Relaxed crystal structures

U2Ni2Sn (P4/mbm), relaxed in r2SCAN:
{"group": "P4/mbm", "cell": {"a": 7.374, "c": 3.619}, "sites": [["U", "4g", 0.1748, 0.6748, 0], ["Ni", "4h", 0.3762, 0.8762, 0.5], ["Sn", "2b", 0, 0, 0.5]]}

UNiSi (Pnma), relaxed in r2SCAN:
{"group": "Pnma", "cell": {"a": 7.292, "b": 3.847, "c": 6.722}, "sites": [["U", "4c", 0.0045, 0.25, 0.1343], ["Ni", "4c", 0.3744, 0.25, 0.9443], ["Si", "4c", 0.1929, 0.25, 0.6278]]}

Pu2Ni2Sn (P4/mbm), relaxed in r2SCAN:
{"group": "P4/mbm", "cell": {"a": 7.341, "c": 3.679}, "sites": [["Pu", "4g", 0.1785, 0.6785, 0], ["Ni", "4h", 0.3787, 0.8787, 0.5], ["Sn", "2b", 0, 0, 0.5]]}

UNi4Zn (F-43m), relaxed in r2SCAN:
{"group": "F-43m", "cell": {"a": 6.833}, "sites": [["U", "4a", 0, 0, 0], ["Ni", "16e", 0.6238, 0.6238, 0.6238], ["Zn", "4c", 0.25, 0.25, 0.25]]}
